Relaxed surfaces of ZnS (R3m)

Miller indices refer to the conventional cell with roughly a = 3.8 Å, c = 46.9 Å. A slab's termination, or an adsorbate's site, needn't be the most stable one. Unless it was free, the lattice is the bulk crystal's, which may come from another functional.

A (11-20) slab (30 S and 30 Zn atoms), relaxed in r2SCAN:
60
Lattice="6.5939 0 0 2.198 15.6 0 0 0 23.4574" pbc="T T F"
S 4.337 5.448 6.849
S 6.683 8.572 6.849
S 6.521 14.844 6.822
S 6.678 2.305 6.863
S 4.351 11.703 6.86
Zn 6.268 0.17 7.435
Zn 4.753 3.317 7.403
Zn 6.269 6.442 7.402
Zn 4.752 9.57 7.407
Zn 6.309 12.684 7.386
Zn 1.099 3.061 8.787
Zn 3.317 6.18 8.784
Zn 7.702 9.298 8.785
Zn 3.308 12.42 8.788
Zn 5.512 15.568 8.775
S 3.314 2.307 8.883
S 1.104 5.414 8.878
S 3.321 8.534 8.877
S 7.698 11.653 8.878
S 3.309 14.767 8.9
S 6.612 2.29 10.75
S 4.403 5.416 10.748
S 6.617 8.536 10.747
S 4.398 11.659 10.75
S 6.592 14.772 10.735
Zn 4.407 3.073 10.817
Zn 6.612 6.192 10.812
Zn 4.407 9.314 10.812
Zn 6.605 12.432 10.81
Zn 2.208 15.546 10.826
Zn 1.11 3.073 12.64
Zn 3.315 6.192 12.645
Zn 7.704 9.314 12.645
Zn 3.308 12.432 12.648
Zn 5.505 15.546 12.632
S 3.315 2.29 12.708
S 1.106 5.416 12.71
S 3.32 8.536 12.71
S 7.694 11.659 12.708
S 3.295 14.772 12.723
S 6.611 2.307 14.574
S 4.401 5.414 14.579
S 6.618 8.534 14.58
S 4.401 11.653 14.58
S 6.605 14.767 14.558
Zn 4.396 3.061 14.67
Zn 6.614 6.18 14.673
Zn 4.405 9.298 14.673
Zn 6.605 12.42 14.669
Zn 2.215 15.568 14.682
Zn 2.971 0.17 16.023
Zn 1.456 3.317 16.055
Zn 2.972 6.442 16.055
Zn 1.455 9.57 16.05
Zn 3.012 12.684 16.071
S 3.381 2.305 16.595
S 1.04 5.448 16.608
S 3.386 8.572 16.608
S 7.648 11.703 16.597
S 3.224 14.844 16.635

A (10-11) slab (20 S and 20 Zn atoms), relaxed in r2SCAN with the first 20 atoms held:
40
Lattice="3.807 0 0 -1.9035 15.6387 0 0 0 25.725" pbc="T T F"
S 0 11.827 10.259
Zn 0 9.496 10.423
S 0 5.598 10.698
Zn 0 3.268 10.862
S 1.903 15.01 11.136
Zn 1.903 12.682 11.3
S 1.903 8.79 11.574
Zn 1.903 6.459 11.739
S 1.903 2.562 12.013
Zn 1.903 0.23 12.177
S 1.903 12.059 13.548
Zn 1.903 9.727 13.712
S 1.903 5.83 13.986
Zn 1.903 3.5 14.151
S 0 15.242 14.425
Zn 0 12.914 14.589
S 0 9.021 14.863
Zn 0 6.691 15.027
S 0 2.794 15.302
Zn 0 0.462 15.466
S 1.903 11.679 6.858
S 1.903 5.42 7.293
Zn 1.903 9.652 7.638
S 0 14.853 7.739
Zn 0 12.571 7.817
Zn 1.903 3.355 8.065
Zn 0 6.165 8.336
S 0 8.539 8.297
S 0 2.295 8.752
Zn 1.903 15.47 8.76
S 0 12.24 16.897
Zn 0 9.794 17.062
S 0 6.061 17.319
Zn 1.903 13.285 17.383
Zn 0 3.694 17.477
Zn 1.903 7.205 17.814
S 1.903 15.492 17.839
Zn 1.903 1.052 18.248
S 1.903 9.355 18.296
S 1.903 3.172 18.715

A (11-23) slab (30 S and 30 Zn atoms), relaxed in r2SCAN with the first 24 atoms held:
60
Lattice="6.5939 0 0 -1.099 15.7157 0 0 0 24.9942" pbc="T T F"
S 4.396 11.154 10.372
Zn 0 11.928 10.466
S 0 14.245 10.749
Zn 2.198 15.023 10.844
S 3.297 1.627 11.127
Zn 1.099 2.407 11.222
S 1.099 4.726 11.505
Zn 3.297 5.505 11.6
S 3.297 7.824 11.883
Zn 1.099 8.604 11.978
S 1.099 10.924 12.261
Zn 3.297 11.698 12.356
S 3.297 14.014 12.638
Zn 5.495 14.792 12.733
S 0 1.397 13.016
Zn 4.396 2.176 13.112
S 4.396 4.495 13.395
Zn 0 5.275 13.49
S 0 7.594 13.773
Zn 4.396 8.373 13.868
S 4.396 10.693 14.151
Zn 0 11.467 14.245
S 0 13.784 14.528
Zn 2.198 14.562 14.623
S -0.081 14.65 6.809
S 3.398 2.125 7.249
Zn 1.736 15.648 7.427
S 1.018 5.198 7.629
Zn 1.442 2.994 7.893
S 3.38 8.295 8.015
Zn 2.955 6.108 8.276
S 0.999 11.388 8.439
Zn 1.454 9.225 8.68
Zn -1.002 15.174 8.735
S 3.301 14.535 8.853
Zn 2.951 12.319 8.975
Zn 4.407 2.58 9.24
S 0.015 1.829 9.266
S 4.39 4.932 9.635
Zn 0.003 5.692 9.622
S 0.002 8.026 10.017
Zn 4.398 8.825 10
S 3.288 1.184 14.929
Zn 1.061 1.913 15.038
S 1.091 4.274 15.314
Zn 3.326 4.949 15.417
S 3.274 7.318 15.654
Zn 1.081 8.047 15.758
S 1.238 10.443 15.98
Zn 5.141 14.648 16.079
Zn 3.432 11.428 16.157
Zn 4.73 2.003 16.505
S 3.198 13.64 16.539
S 0.08 0.966 16.91
Zn -0.338 5.111 16.88
S 4.322 4.069 17.31
Zn 4.596 8.118 17.278
Zn -0.349 10.496 17.417
S 0.031 7.218 17.664
S 4.238 10.242 18.097
